Relaxed structures from a DFT study of a Se vacancy near the interface of amorphous HfO2 on monolayer WSe2

They can include metastable forms and reference structures, such as a clean host or a free molecule. Learned potentials proposed many of the starting structures, and made any amorphous part.

A periodic cell (H8Hf50O104Se31W16), relaxed in HSE06+D3(BJ):
209
Lattice="13.1978 0 0 0 11.4296 0 0 0 20.1295" pbc="T T T"
Se 8.691 0.725 1.533
Se 6.991 3.577 1.515
Se 5.286 6.438 1.548
Se 1.998 0.713 1.607
Se 5.321 0.731 1.586
Se 11.96 0.75 1.589
Se 3.644 3.551 1.585
Se 0.341 3.665 1.605
Se 10.383 3.667 1.573
Se 1.917 6.447 1.622
Se 8.757 6.456 1.557
Se 0.339 9.221 1.626
Se 10.373 9.234 1.6
Se 3.621 9.319 1.613
Se 7.039 9.303 1.565
W 7.009 5.49 3.149
W 2.008 2.632 3.247
W 5.342 2.653 3.207
W 8.669 2.654 3.167
W 3.643 5.469 3.209
W 8.685 8.342 3.217
W 5.331 8.366 3.179
W 7.027 11.222 3.193
W 10.315 11.206 3.221
W 11.94 2.662 3.256
W 0.263 5.547 3.295
W 10.416 5.553 3.256
W 11.941 8.225 3.303
W 2.004 8.334 3.276
W 0.369 11.188 3.262
W 3.67 11.21 3.255
Se 8.66 0.761 4.845
Se 7.03 3.608 4.803
Se 5.343 6.44 4.782
Se 8.658 6.41 4.827
Se 7 9.305 4.835
Se 2.022 0.725 4.91
Se 11.928 0.737 4.899
Se 5.38 0.753 4.866
Se 0.379 3.625 4.912
Se 3.674 3.579 4.864
Se 10.268 3.631 4.869
Se 1.996 6.405 4.89
Se 0.351 9.278 4.929
Se 3.705 9.29 4.889
Se 10.315 9.297 4.895
Se 11.919 6.437 5.041
H 5.81 6.646 7.041
H 2.813 5.704 7.17
O 5.441 3.427 7.258
H 8.484 7.026 7.318
H 0.365 0.35 7.545
O 3.526 6.087 7.689
O 0.134 10.854 7.71
O 0.945 2.094 7.771
O 10.983 2.493 7.829
O 6.126 6.3 7.885
O 8.394 7.709 7.99
Hf 5.956 1.723 8.088
O 2.812 9.384 8.193
O 4.018 0.962 8.275
O 7.962 1.339 8.445
O 13.091 5.043 8.484
Hf 12.687 3.172 8.62
O 1.041 7.665 8.558
Hf 4.986 4.701 8.724
O 11.931 8.623 8.913
O 6.023 11.142 8.93
O 10.673 6.381 9.025
Hf 2.393 1.891 9.084
Hf 2.997 7.522 9.108
Hf 0.649 9.642 9.11
O 3.162 3.802 9.154
Hf 9.915 2.004 9.347
Hf 9.999 8.243 9.312
O 5.006 8.533 9.309
Hf 4.073 10.479 9.278
Hf 6.818 7.47 9.475
O 8.768 3.725 9.605
Hf 12.729 6.688 9.561
O 5.81 2.896 9.694
O 9.857 11.197 9.717
O 8.102 9.18 9.844
O 2.099 11.398 9.812
Hf 7.8 11.211 9.872
O 0.825 2.901 10.236
O 6.489 5.458 10.184
O 4.109 6.08 10.193
O 11.717 1.324 10.299
O 11.299 3.634 10.323
Hf 9.916 5.171 10.585
O 1.651 6.221 10.617
O 2.248 9.031 10.623
O 8.79 7.021 10.717
O 13.037 10.567 10.922
Hf 7.29 3.313 11.022
Hf 2.34 4.329 11.024
O 8.367 1.434 11.079
O 3.176 2.118 11.118
O 13.119 8.004 11.197
O 10.48 8.966 11.221
O 4.305 10.752 11.34
O 11.555 6.066 11.387
Hf 11.14 11.09 11.351
O 6.379 7.834 11.565
O 7.078 10.481 11.69
Hf 12.617 2.616 11.816
Hf 1.67 10.977 11.833
Hf 5.226 6.058 11.894
O 8.832 4.341 12.102
Hf 1.719 7.717 12.126
Hf 8.448 8.733 12.072
O 6.279 1.885 12.286
Hf 4.378 1.263 12.41
O 0.857 4.194 12.397
O 3.751 4.691 12.381
O 6.316 4.422 12.533
O 3.817 7.798 12.466
Hf 5.275 9.353 12.605
O 0.746 1.222 12.663
Hf 11.696 7.633 12.664
O 11.257 1.206 12.765
O 9.372 10.647 12.89
Hf 7.633 0.507 13.121
O 1.353 9.472 13.171
O 2.933 0.157 13.334
O 11.757 3.679 13.341
O 9.737 8.045 13.521
O 0.444 7.019 13.569
O 5.594 11.278 13.616
O 7.136 8.911 13.693
O 11.919 9.483 13.689
O 8.559 2.239 13.777
Hf 7.859 4.218 13.926
O 3.689 2.462 13.971
Hf 13.195 5.011 14.137
O 7.991 6.211 14.112
O 11.427 6.176 14.15
O 5.245 6.301 14.059
Hf 10.522 2.371 14.27
Hf 4.313 4.336 14.418
Hf 1.876 1.53 14.458
O 2.733 5.565 14.629
O 4.803 8.985 14.634
O 0.666 3.099 14.849
Hf 10.249 10.006 14.796
O 6.264 3.861 15.083
O 9.601 4.236 15.149
Hf 6.641 7.526 15.09
Hf 0.353 9.412 15.065
O 7.687 11.341 15.105
Hf 9.752 6.478 15.178
O 10.2 0.631 15.32
Hf 3.511 7.269 15.27
O 1.248 11.231 15.443
Hf 5.634 10.723 15.561
O 2.04 8.551 15.78
O 10.2 8.326 15.956
O 11.948 10.322 16.014
O 11.492 2.571 16.118
O 13.129 5.164 16.16
O 7.962 6.859 16.444
O 5.206 7.082 16.415
O 2.29 2.063 16.472
O 4.247 3.938 16.518
O 6.084 1.115 16.65
O 6.677 9.342 16.598
O 4.028 11.062 16.819
Hf 8.319 0.749 16.932
O 8.14 2.827 16.883
Hf 0.234 3.2 16.91
O 12.88 8.005 16.875
Hf 6.211 3.379 17.076
O 10.182 5.809 17.114
O 2.973 6.595 17.101
Hf 11.4 0.55 17.155
O 9.632 10.57 17.166
Hf 10.091 3.695 17.286
Hf 1.96 0.145 17.41
O 0.089 1.17 17.598
Hf 1.685 7.997 17.845
Hf 10.817 8.867 17.826
Hf 12.385 6.105 17.937
O 9.968 1.657 18.006
O 6.461 5.13 18.037
Hf 3.225 3.104 18.075
O 11.9 4.077 18.179
Hf 4.751 6.481 18.245
Hf 8.181 6.415 18.319
O 1.393 9.946 18.305
Hf 5.102 0.488 18.424
O 1.431 3.749 18.363
O 7.33 0.029 18.538
O 8.88 8.351 18.617
Hf 7.094 9.414 18.554
O 5.238 2.564 18.657
O 11.764 10.512 18.71
O 3.133 1.122 18.782
O 8.991 4.55 18.947
O 0.823 6.592 18.885
O 6.48 7.48 18.917
O 3.614 8.083 18.949
H 12.711 10.387 18.889
O 11.281 7.369 18.974
O 3.635 4.963 19.129
H 2.715 5.276 19.207
H 4.115 8.909 19.169
O 5.283 10.081 19.173
H 8.451 3.975 19.497

A periodic cell (H8Hf50O104Se31W16, charge -1, net moment 1 μB), relaxed in HSE06+D3(BJ):
209
Lattice="13.1978 0 0 0 11.4296 0 0 0 20.1295" pbc="T T T"
Se 8.697 0.71 1.537
Se 6.996 3.566 1.507
Se 5.282 6.427 1.533
Se 1.993 0.697 1.618
Se 5.319 0.719 1.576
Se 11.962 0.718 1.609
Se 3.635 3.536 1.585
Se 0.325 3.617 1.591
Se 10.404 3.621 1.556
Se 1.887 6.413 1.641
Se 8.784 6.43 1.559
Se 0.33 9.22 1.64
Se 10.382 9.236 1.609
Se 3.615 9.309 1.611
Se 7.043 9.294 1.556
W 7.006 5.481 3.136
W 5.343 2.638 3.197
W 8.672 2.641 3.162
W 3.648 5.455 3.203
W 10.472 5.484 3.24
W 8.687 8.34 3.209
W 5.33 8.354 3.167
W 7.022 11.213 3.188
W 10.307 11.191 3.239
W 2.003 2.617 3.251
W 11.941 2.623 3.268
W 0.208 5.467 3.292
W 2.005 8.329 3.274
W 0.375 11.172 3.284
W 3.676 11.198 3.255
W 11.935 8.294 3.358
Se 8.647 0.756 4.846
Se 7.029 3.603 4.789
Se 5.348 6.432 4.774
Se 8.674 6.394 4.798
Se 6.996 9.289 4.822
Se 2.035 0.716 4.916
Se 5.383 0.745 4.865
Se 11.925 0.713 4.919
Se 0.378 3.594 4.926
Se 3.678 3.569 4.854
Se 10.264 3.608 4.871
Se 1.984 6.383 4.866
Se 3.711 9.272 4.883
Se 10.268 9.305 4.929
Se 11.915 6.444 5.04
Se 0.395 9.282 4.961
H 2.941 5.863 6.986
H 5.866 6.614 7.028
O 5.433 3.426 7.264
H 8.476 7.075 7.283
H 0.358 0.358 7.547
O 3.537 6.105 7.705
O 0.122 10.87 7.747
O 0.949 2.091 7.784
O 10.981 2.493 7.842
O 6.152 6.284 7.89
O 8.392 7.724 7.992
Hf 5.958 1.718 8.074
O 2.804 9.388 8.213
O 4.021 0.96 8.289
O 7.962 1.339 8.455
O 13.088 5.041 8.514
Hf 12.689 3.169 8.621
O 1.036 7.668 8.572
Hf 4.984 4.699 8.722
O 11.928 8.628 8.927
O 6.025 11.14 8.933
O 10.671 6.385 9.035
Hf 2.395 1.89 9.093
Hf 2.991 7.518 9.109
Hf 0.649 9.646 9.121
O 3.164 3.798 9.168
Hf 9.997 8.246 9.31
O 5.009 8.534 9.316
Hf 4.076 10.477 9.288
Hf 9.913 2.005 9.353
Hf 6.82 7.469 9.474
O 8.764 3.725 9.614
Hf 12.726 6.691 9.571
O 5.815 2.891 9.69
O 9.853 11.197 9.725
O 2.103 11.4 9.831
O 8.1 9.182 9.855
Hf 7.796 11.214 9.879
O 0.824 2.897 10.244
O 6.484 5.455 10.196
O 4.107 6.083 10.194
O 11.717 1.321 10.304
O 11.293 3.629 10.334
Hf 9.913 5.171 10.589
O 1.651 6.223 10.629
O 2.24 9.037 10.643
O 8.784 7.02 10.717
O 13.031 10.564 10.937
Hf 7.282 3.314 11.026
Hf 2.337 4.33 11.027
O 8.362 1.434 11.088
O 3.178 2.123 11.131
O 13.116 8.002 11.211
O 10.476 8.965 11.227
O 4.314 10.75 11.348
O 11.548 6.064 11.398
Hf 11.135 11.09 11.357
O 6.379 7.834 11.573
O 7.077 10.481 11.7
Hf 12.615 2.613 11.818
Hf 1.662 10.968 11.846
Hf 5.223 6.061 11.898
O 8.824 4.348 12.107
Hf 1.719 7.716 12.137
Hf 8.446 8.732 12.076
O 6.274 1.885 12.293
Hf 4.375 1.258 12.416
O 0.853 4.192 12.4
O 3.746 4.696 12.386
O 6.307 4.42 12.543
O 3.818 7.799 12.474
Hf 5.279 9.351 12.618
O 0.742 1.22 12.671
Hf 11.693 7.632 12.674
O 11.252 1.207 12.768
O 9.37 10.648 12.898
Hf 7.63 0.507 13.13
O 1.348 9.465 13.186
O 2.93 0.152 13.34
O 11.75 3.679 13.34
O 9.734 8.044 13.527
O 0.441 7.01 13.574
O 5.593 11.277 13.63
O 7.138 8.909 13.702
O 11.918 9.476 13.706
O 8.555 2.241 13.78
Hf 7.856 4.22 13.932
O 3.687 2.46 13.976
Hf 13.188 5.008 14.137
O 7.987 6.212 14.126
O 5.248 6.304 14.068
O 11.422 6.175 14.157
Hf 10.518 2.372 14.274
Hf 4.317 4.335 14.421
Hf 1.873 1.527 14.465
O 2.738 5.563 14.635
O 4.808 8.984 14.647
O 0.66 3.095 14.847
Hf 10.245 10.008 14.807
O 6.264 3.863 15.091
Hf 6.644 7.529 15.111
Hf 0.348 9.402 15.089
O 7.686 11.346 15.113
O 9.598 4.236 15.15
Hf 9.749 6.478 15.19
O 10.205 0.632 15.316
Hf 3.517 7.264 15.281
O 1.244 11.23 15.451
Hf 5.633 10.724 15.579
O 2.054 8.554 15.781
O 10.198 8.327 15.965
O 11.943 10.323 16.026
O 11.489 2.574 16.118
O 13.131 5.162 16.156
O 5.21 7.079 16.429
O 2.285 2.068 16.474
O 4.247 3.935 16.52
O 7.965 6.855 16.462
O 6.681 9.347 16.614
O 6.083 1.116 16.662
O 4.024 11.07 16.825
Hf 8.31 0.753 16.944
O 8.137 2.83 16.881
Hf 0.234 3.2 16.91
O 12.897 8.007 16.852
Hf 6.21 3.388 17.089
O 10.193 5.806 17.112
O 2.976 6.591 17.108
Hf 11.397 0.556 17.158
O 9.624 10.576 17.159
Hf 10.09 3.699 17.291
Hf 1.958 0.149 17.418
O 0.085 1.174 17.601
Hf 1.69 7.999 17.848
Hf 10.801 8.877 17.839
Hf 12.387 6.106 17.929
O 9.963 1.659 18.005
O 6.458 5.136 18.048
Hf 3.223 3.112 18.084
O 11.902 4.078 18.174
Hf 8.177 6.42 18.348
Hf 4.749 6.487 18.266
O 1.393 9.947 18.297
Hf 5.098 0.497 18.443
O 1.429 3.761 18.356
O 7.327 0.038 18.552
O 8.88 8.36 18.619
Hf 7.09 9.423 18.585
O 5.237 2.573 18.661
O 11.739 10.527 18.715
O 3.129 1.131 18.784
O 8.993 4.551 18.941
O 0.819 6.596 18.875
O 6.481 7.487 18.922
O 3.612 8.094 18.941
H 12.674 10.409 18.947
O 11.285 7.373 18.96
O 3.637 4.962 19.132
H 4.108 8.92 19.175
O 5.272 10.083 19.164
H 2.724 5.278 19.251
H 8.493 3.987 19.54

A periodic cell (H8Hf50O104Se31W16, charge -2), relaxed in HSE06+D3(BJ):
209
Lattice="13.1978 0 0 0 11.4296 0 0 0 20.1295" pbc="T T T"
Se 8.672 0.702 1.532
Se 6.978 3.574 1.496
Se 10.403 3.592 1.525
Se 5.248 6.427 1.525
Se 1.964 0.68 1.626
Se 5.287 0.72 1.571
Se 11.942 0.701 1.62
Se 3.603 3.533 1.59
Se 0.304 3.581 1.575
Se 8.789 6.444 1.559
Se 10.355 9.232 1.601
Se 3.571 9.302 1.617
Se 7.006 9.297 1.552
Se 1.837 6.394 1.665
Se 0.264 9.201 1.668
W 8.657 2.639 3.145
W 6.982 5.493 3.122
W 5.322 2.639 3.188
W 10.541 5.45 3.199
W 3.629 5.454 3.206
W 5.296 8.352 3.164
W 8.66 8.386 3.212
W 6.989 11.214 3.182
W 10.277 11.185 3.242
W 1.978 2.6 3.258
W 11.925 2.602 3.269
W 0.147 5.394 3.297
W 1.966 8.331 3.283
W 0.348 11.164 3.3
W 3.652 11.192 3.257
W 11.848 8.296 3.396
Se 8.616 0.765 4.837
Se 7.018 3.613 4.765
Se 5.335 6.432 4.772
Se 8.685 6.394 4.757
Se 6.957 9.295 4.825
Se 2.016 0.704 4.924
Se 11.894 0.706 4.929
Se 5.362 0.752 4.863
Se 0.356 3.561 4.944
Se 3.659 3.566 4.85
Se 10.24 3.608 4.852
Se 1.951 6.368 4.861
Se 3.678 9.264 4.885
Se 0.353 9.271 4.965
Se 10.22 9.328 4.952
Se 11.898 6.44 5.057
H 3.019 5.931 6.919
H 5.922 6.615 7.006
O 5.457 3.428 7.257
H 8.499 7.117 7.252
H 0.389 0.347 7.527
O 3.558 6.107 7.704
O 0.149 10.865 7.749
O 0.976 2.064 7.776
O 10.975 2.532 7.811
O 6.182 6.297 7.883
O 8.425 7.732 7.993
Hf 5.977 1.718 8.055
O 2.831 9.377 8.217
O 4.05 0.95 8.289
O 7.977 1.351 8.451
O 13.108 5.015 8.539
Hf 12.708 3.134 8.594
O 1.058 7.659 8.561
Hf 5.011 4.705 8.701
O 11.955 8.625 8.927
O 6.05 11.135 8.935
O 10.702 6.376 9.048
Hf 2.421 1.881 9.086
O 3.2 3.783 9.144
Hf 3.007 7.506 9.107
Hf 0.678 9.638 9.11
Hf 9.931 2.029 9.324
Hf 10.03 8.236 9.311
O 5.033 8.52 9.335
Hf 4.099 10.471 9.291
Hf 6.854 7.476 9.469
O 8.778 3.741 9.616
Hf 12.76 6.677 9.572
O 5.846 2.9 9.68
O 9.873 11.234 9.694
O 2.135 11.393 9.834
O 8.14 9.194 9.864
Hf 7.815 11.226 9.877
O 11.809 1.328 10.176
O 0.869 2.91 10.219
O 6.496 5.486 10.185
O 4.093 6.039 10.203
O 11.299 3.617 10.33
Hf 9.939 5.17 10.605
O 1.658 6.223 10.616
O 2.265 9.027 10.64
O 8.822 7.026 10.726
O 13.059 10.557 10.922
Hf 7.303 3.311 11.023
Hf 2.387 4.341 10.996
O 8.367 1.441 11.085
O 3.213 2.125 11.123
O 13.141 7.999 11.21
O 10.511 8.988 11.226
Hf 11.175 11.128 11.279
O 11.581 6.054 11.409
O 4.333 10.748 11.352
O 6.416 7.839 11.582
O 7.09 10.489 11.699
Hf 12.658 2.629 11.768
Hf 5.247 6.067 11.892
Hf 1.685 10.945 11.851
O 8.853 4.336 12.121
Hf 1.748 7.712 12.14
Hf 8.482 8.756 12.077
O 6.291 1.898 12.316
Hf 4.389 1.263 12.425
O 0.897 4.185 12.378
O 3.782 4.683 12.381
O 6.346 4.438 12.526
O 3.853 7.794 12.47
O 0.745 1.203 12.649
O 11.232 1.272 12.615
Hf 5.317 9.359 12.615
Hf 11.728 7.633 12.676
O 9.377 10.642 12.903
Hf 7.647 0.51 13.146
O 1.383 9.443 13.181
O 2.943 0.151 13.342
O 11.777 3.69 13.297
O 9.769 8.055 13.537
O 0.461 6.997 13.558
O 5.605 11.276 13.63
O 7.189 8.926 13.715
O 8.595 2.234 13.796
O 11.978 9.438 13.769
Hf 7.864 4.21 13.94
O 3.685 2.457 13.981
Hf 0.014 4.999 14.105
O 8.001 6.205 14.144
O 5.274 6.3 14.07
Hf 10.565 2.372 14.217
O 11.438 6.174 14.159
Hf 4.304 4.337 14.415
Hf 1.862 1.511 14.46
O 2.739 5.583 14.595
O 4.863 8.985 14.636
O 0.64 3.067 14.817
Hf 10.287 9.953 14.799
O 7.665 0.02 15.139
O 10.53 0.553 15.103
O 6.252 3.846 15.078
Hf 6.662 7.54 15.111
O 9.609 4.238 15.15
Hf 9.764 6.469 15.199
Hf 0.382 9.331 15.151
Hf 3.556 7.277 15.257
O 1.201 11.238 15.447
Hf 5.617 10.75 15.594
O 2.204 8.642 15.76
O 10.203 8.292 16.011
O 11.467 2.59 16.098
O 13.146 5.124 16.112
O 11.956 10.157 16.197
O 5.228 7.106 16.433
O 2.263 2.077 16.465
O 4.224 3.958 16.518
O 7.962 6.878 16.484
O 13.141 7.842 16.649
O 6.045 1.135 16.711
O 6.655 9.404 16.658
O 4.001 11.1 16.818
O 8.097 2.854 16.894
Hf 0.213 3.195 16.893
Hf 8.224 0.773 17.027
O 9.559 10.638 16.954
Hf 11.394 0.559 17.053
Hf 6.173 3.391 17.087
O 10.181 5.808 17.118
O 2.992 6.559 17.065
Hf 10.079 3.712 17.274
Hf 1.917 0.141 17.408
O 0.052 1.166 17.584
Hf 12.414 6.147 17.832
Hf 1.726 7.971 17.815
O 9.934 1.641 17.923
Hf 10.625 8.979 17.887
O 6.448 5.139 18.042
Hf 3.182 3.122 18.08
O 11.896 4.107 18.128
O 1.4 9.913 18.236
O 1.39 3.758 18.349
Hf 4.728 6.458 18.253
Hf 8.137 6.419 18.37
Hf 5.031 0.52 18.475
O 7.283 0.038 18.621
O 8.808 8.411 18.649
O 5.19 2.594 18.666
Hf 6.975 9.423 18.657
O 3.078 1.141 18.783
O 0.809 6.591 18.844
O 11.36 7.491 18.832
O 11.457 10.669 18.771
O 8.979 4.562 18.933
O 6.441 7.472 18.936
O 3.613 8.051 18.943
O 3.603 4.957 19.133
H 4.075 8.887 19.199
O 5.172 10.094 19.175
H 2.703 5.284 19.306
H 12.256 10.627 19.305
H 8.514 4.008 19.57

A periodic cell (H8Hf50O104Se31W16, charge -4), relaxed in HSE06+D3(BJ):
209
Lattice="13.1978 0 0 0 11.4296 0 0 0 20.1295" pbc="T T T"
Se 5.302 0.721 1.37
Se 8.682 6.426 1.411
Se 8.65 0.66 1.545
Se 6.934 3.534 1.533
Se 5.247 6.426 1.525
Se 2.004 0.631 1.636
Se 11.957 0.7 1.564
Se 3.634 3.495 1.607
Se 0.354 3.656 1.623
Se 10.331 3.667 1.596
Se 1.931 6.408 1.576
Se 0.334 9.123 1.588
Se 10.368 9.158 1.574
Se 7.024 9.319 1.577
Se 3.58 9.346 1.652
W 6.995 5.528 3.116
W 5.304 2.439 3.199
W 8.644 2.599 3.151
W 11.927 2.618 3.225
W 3.64 5.466 3.203
W 11.96 8.059 3.232
W 8.68 8.207 3.179
W 5.298 8.341 3.161
W 0.315 11.084 3.24
W 10.329 11.135 3.191
W 3.833 11.295 3.243
W 6.843 11.307 3.183
W 1.988 2.571 3.251
W 0.336 5.575 3.308
W 10.213 5.595 3.267
W 1.973 8.252 3.271
Se 6.979 3.567 4.742
Se 8.638 0.682 4.8
Se 3.671 3.526 4.834
Se 10.232 3.581 4.828
Se 5.331 6.433 4.771
Se 10.306 9.211 4.828
Se 7.003 9.304 4.765
Se 2.02 0.628 4.867
Se 11.908 0.693 4.872
Se 0.352 3.571 4.888
Se 2.025 6.362 4.928
Se 8.55 6.394 4.9
Se 0.298 9.186 4.889
Se 3.684 9.306 4.855
Se 11.855 6.324 5.011
Se 5.425 0.758 5.09
H 3.049 5.926 6.926
H 5.945 6.59 7.007
O 5.445 3.452 7.271
H 8.486 7.154 7.251
H 0.414 0.318 7.451
O 3.561 6.103 7.731
O 0.169 10.858 7.737
O 0.993 2.073 7.776
O 10.973 2.554 7.803
O 6.187 6.3 7.901
Hf 5.988 1.697 7.954
O 8.423 7.747 8.015
O 2.828 9.388 8.237
O 4.059 0.963 8.307
O 7.986 1.358 8.445
Hf 12.716 3.131 8.575
O 13.109 5.017 8.564
O 1.065 7.661 8.574
Hf 5.028 4.696 8.72
O 11.959 8.634 8.937
O 6.054 11.145 8.932
Hf 2.432 1.892 9.086
O 10.703 6.387 9.056
Hf 3.021 7.51 9.109
Hf 0.693 9.643 9.103
O 3.204 3.797 9.166
Hf 9.921 2.042 9.302
Hf 10.031 8.247 9.318
O 5.039 8.538 9.335
Hf 4.109 10.486 9.294
Hf 6.852 7.487 9.476
O 8.779 3.752 9.616
Hf 12.761 6.685 9.579
O 5.867 2.908 9.666
O 9.869 11.245 9.682
O 2.141 11.404 9.844
O 8.143 9.21 9.882
Hf 7.807 11.245 9.877
O 11.825 1.334 10.134
O 0.871 2.915 10.214
O 6.516 5.497 10.211
O 4.119 6.078 10.216
O 11.294 3.62 10.331
Hf 9.937 5.176 10.609
O 1.672 6.227 10.627
O 8.833 7.042 10.739
O 2.263 9.037 10.655
O 13.057 10.56 10.913
Hf 7.287 3.314 11.014
Hf 2.386 4.342 11.007
O 8.359 1.45 11.082
O 3.213 2.138 11.136
O 13.143 8 11.219
O 10.516 9.009 11.233
Hf 11.178 11.145 11.248
O 11.582 6.058 11.415
O 4.345 10.752 11.357
O 6.418 7.853 11.592
Hf 12.656 2.634 11.747
O 7.086 10.5 11.711
Hf 5.26 6.078 11.906
Hf 1.676 10.94 11.856
O 8.848 4.353 12.122
Hf 1.756 7.716 12.15
Hf 8.484 8.774 12.086
O 6.287 1.901 12.326
Hf 4.388 1.259 12.425
O 0.892 4.176 12.377
O 3.786 4.696 12.381
O 6.337 4.435 12.539
O 3.856 7.806 12.497
O 0.733 1.2 12.643
O 11.212 1.29 12.565
Hf 5.324 9.368 12.641
Hf 11.735 7.636 12.686
O 9.367 10.646 12.923
Hf 7.639 0.515 13.16
O 1.374 9.441 13.188
O 2.935 0.153 13.338
O 11.767 3.691 13.279
O 0.465 6.967 13.54
O 9.774 8.065 13.543
O 7.197 8.93 13.727
O 5.594 11.277 13.652
O 8.608 2.234 13.793
O 11.996 9.411 13.817
Hf 7.874 4.217 13.941
O 3.686 2.459 13.979
Hf -0.001 4.993 14.098
O 5.29 6.309 14.084
Hf 10.576 2.365 14.204
O 8.001 6.211 14.164
O 11.433 6.174 14.158
Hf 4.325 4.333 14.412
Hf 1.857 1.517 14.46
O 2.759 5.574 14.596
O 4.875 8.988 14.658
O 0.622 3.057 14.803
Hf 10.285 9.946 14.813
O 10.66 0.53 15.04
O 7.646 0.064 15.146
O 6.266 3.837 15.08
O 9.609 4.236 15.144
Hf 9.765 6.474 15.216
Hf 6.678 7.56 15.154
Hf 0.389 9.333 15.191
Hf 3.573 7.267 15.26
O 1.192 11.251 15.445
Hf 5.606 10.759 15.632
O 2.219 8.629 15.739
O 10.205 8.289 16.031
O 11.458 2.596 16.087
O 13.144 5.118 16.098
O 11.962 10.126 16.27
O 2.261 2.092 16.451
O 4.234 3.964 16.511
O 7.976 6.867 16.514
O 5.235 7.105 16.451
O 13.169 7.806 16.62
O 6.663 9.411 16.674
O 6.047 1.135 16.757
O 9.547 10.649 16.847
O 3.982 11.121 16.811
O 8.098 2.848 16.889
Hf 0.214 3.196 16.89
Hf 11.408 0.564 17.031
Hf 8.212 0.769 17.053
Hf 6.179 3.398 17.097
O 10.223 5.791 17.097
O 2.999 6.545 17.064
Hf 10.077 3.711 17.265
Hf 1.93 0.149 17.408
O 0.053 1.182 17.571
Hf 12.404 6.143 17.813
Hf 1.73 7.946 17.815
O 9.937 1.631 17.903
Hf 10.603 9.008 17.915
Hf 3.182 3.137 18.079
O 11.9 4.095 18.12
O 6.447 5.143 18.051
O 1.418 9.895 18.162
O 1.391 3.78 18.329
Hf 4.724 6.453 18.274
Hf 8.12 6.422 18.426
Hf 5.032 0.545 18.542
O 7.296 0.024 18.649
O 8.792 8.43 18.64
O 5.18 2.626 18.661
Hf 6.949 9.426 18.718
O 3.07 1.164 18.777
O 0.787 6.59 18.841
O 11.351 7.498 18.797
O 11.368 10.725 18.763
O 8.984 4.554 18.911
O 6.426 7.469 18.945
O 3.591 8.029 18.957
O 3.618 4.947 19.142
O 5.131 10.075 19.12
H 4.035 8.867 19.235
H 2.742 5.27 19.414
H 8.61 4.021 19.624
H 11.617 11.011 19.651
